Relaxed structures from a DFT study of a vacancy of O in HfSiO4 (I41/amd)

They can include metastable forms and reference structures, such as a clean host or a free molecule. Learned potentials proposed many of the starting structures, and made any amorphous part.

A periodic cell (Hf30O119Si30, charge -2), relaxed in HSE06:
179
Lattice="9.8718 3.2906 8.9562 3.2906 -9.8718 -8.9562 -3.2906 9.8718 -8.9562" pbc="T T T"
O 0.006 0.414 -16.699
Si 0.004 1.646 -15.656
O 1.209 -1.661 -15.248
O 1.206 1.65 -14.565
Hf 3.291 1.644 -14.179
O 3.292 -0.438 -13.751
O 0.006 3.731 -13.098
Si 3.286 -1.658 -12.685
Hf 0.001 1.647 -12.68
O 2.073 -4.933 -12.268
O 2.084 1.648 -12.263
O 4.51 1.643 -12.271
O 4.501 -1.654 -11.608
O 2.076 -1.649 -11.606
Si 3.287 -4.938 -11.194
Si 3.299 1.644 -11.193
Hf 0.016 4.953 -11.194
O -0.001 0.444 -10.782
O 6.579 0.425 -10.778
O 0.001 2.866 -10.78
O 6.596 2.852 -10.786
O 3.294 -6.126 -10.094
O 3.293 -3.716 -10.128
O 3.299 0.43 -10.12
O 3.301 2.858 -10.12
Hf 3.326 -8.228 -9.689
Hf 3.281 -1.648 -9.703
Si 6.585 1.642 -9.704
Si 0 1.654 -9.699
Hf 3.318 4.939 -9.711
O 5.37 -1.655 -9.288
O 1.207 -1.646 -9.284
O -1.205 4.944 -9.293
O 1.219 4.941 -9.298
O 5.364 4.939 -9.277
O 5.368 -4.935 -8.613
O 1.219 1.647 -8.638
O 5.37 1.648 -8.631
O 7.791 1.636 -8.622
O -1.216 8.225 -8.613
Hf 3.294 -4.945 -8.206
Si 6.583 -1.652 -8.212
Hf 3.285 1.648 -8.204
Si 0.01 4.943 -8.217
Si 6.584 4.938 -8.219
O 3.289 -2.862 -7.804
O 3.295 -0.442 -7.798
O 3.293 3.734 -7.797
O 3.285 6.157 -7.806
O 3.297 -6.995 -7.744
O 6.597 -2.864 -7.138
O 6.578 -0.438 -7.136
O 0.005 3.728 -7.148
O 6.591 3.726 -7.136
O 6.603 6.148 -7.135
O 0.008 6.154 -7.145
Hf 6.586 -4.949 -6.714
Si 3.291 -1.655 -6.721
Hf -0.007 1.647 -6.674
Hf 6.563 1.646 -6.704
Si 3.293 4.949 -6.724
Hf -0.005 8.229 -6.713
O 2.081 -4.922 -6.292
O 4.51 -4.917 -6.287
O 2.08 1.645 -6.339
O 4.485 1.645 -6.318
O 8.652 1.634 -6.291
O 2.078 8.222 -6.304
O 4.506 8.205 -6.294
O 2.078 -1.668 -5.651
O 4.512 -1.677 -5.656
O 2.081 4.959 -5.651
O 4.513 4.968 -5.658
O 8.66 -1.645 -5.642
O 8.66 4.936 -5.623
Si 3.295 -4.926 -5.217
Hf 6.579 -1.639 -5.225
Si 3.262 1.646 -5.225
Si 9.867 1.641 -5.219
Hf 0.003 4.896 -5.229
Hf 6.581 4.929 -5.226
Si 3.289 8.218 -5.225
O 6.598 -6.145 -4.796
O 6.6 -3.721 -4.806
O -0.007 0.433 -4.829
O 6.56 0.437 -4.814
O -0.005 2.86 -4.83
O 6.56 2.853 -4.814
O -0.003 7.008 -4.808
O 6.589 7.015 -4.807
O 9.895 -3.722 -4.152
O 3.328 0.383 -4.223
O 3.328 2.909 -4.223
O 3.296 -3.72 -4.134
O 9.878 0.428 -4.146
O 9.881 2.858 -4.149
O 3.286 7.013 -4.14
O 3.287 9.431 -4.147
Si 6.619 -4.93 -3.723
Hf 3.291 -1.623 -3.732
Hf 9.878 -1.646 -3.732
Si 0.321 1.646 -3.669
Si 6.539 1.645 -3.709
Hf 3.292 4.915 -3.735
Si 6.586 8.233 -3.735
O 1.201 -1.637 -3.323
O 5.371 -1.645 -3.315
O 7.796 -1.645 -3.32
O 1.201 4.927 -3.325
O 5.368 4.939 -3.314
O 7.791 4.939 -3.315
O 5.394 -4.932 -2.656
O 7.835 -4.933 -2.655
O 7.819 1.646 -2.702
O 5.372 8.225 -2.658
O 7.799 8.231 -2.656
O 5.384 1.645 -2.604
Hf 2.676 1.646 -2.4
Hf 9.99 -4.939 -2.262
Si 6.585 -1.645 -2.241
Hf 9.848 1.647 -2.235
Si 6.58 4.939 -2.239
Hf 3.29 8.211 -2.239
O 3.175 -0.408 -1.853
O 3.177 3.699 -1.853
O 9.888 -2.86 -1.828
O 3.301 -2.837 -1.815
O 9.871 -0.44 -1.822
O 3.301 6.13 -1.814
O 6.582 -2.86 -1.171
O 6.606 -0.448 -1.155
O 6.601 3.741 -1.154
O 6.576 6.157 -1.169
O 6.585 10.293 -1.169
Si 3.267 -1.6 -0.759
Hf 6.513 1.646 -0.786
Si 3.27 4.892 -0.759
Si 9.875 -1.652 -0.746
Hf 6.586 8.226 -0.748
O 11.066 -4.939 -0.358
O 8.654 1.645 -0.356
O 2.081 1.644 -0.274
O 4.503 8.227 -0.335
O 4.625 1.642 -0.123
O 8.665 -1.665 0.332
O 4.493 -1.594 0.311
O 11.085 -1.64 0.334
O 4.494 4.886 0.314
O 8.659 4.953 0.326
Hf 6.579 -1.631 0.738
Si 9.85 1.645 0.735
Hf 6.586 4.919 0.742
Si 3.319 1.642 0.763
Hf 6.578 11.525 0.754
O 6.644 0.41 1.191
O 6.642 2.874 1.19
O 6.575 7.015 1.156
O 6.579 9.436 1.159
O 9.856 0.433 1.814
O 9.858 2.859 1.809
O 3.26 0.432 1.863
O 3.261 2.854 1.861
Hf 9.872 -1.638 2.244
Si 6.596 1.642 2.233
Si 6.58 8.224 2.235
O 7.785 4.954 2.636
O 5.371 4.937 2.661
O 5.375 1.645 3.308
O 7.791 1.637 3.335
O 7.791 8.23 3.31
Hf 9.869 1.687 3.73
Si 6.596 4.938 3.728
O 9.87 -0.43 4.146
O 6.608 3.724 4.802
Hf 6.589 1.642 5.217
O 8.654 1.637 5.652
O 8.794 4.936 6.273
Si 9.869 1.644 6.722
O 9.875 2.832 7.821
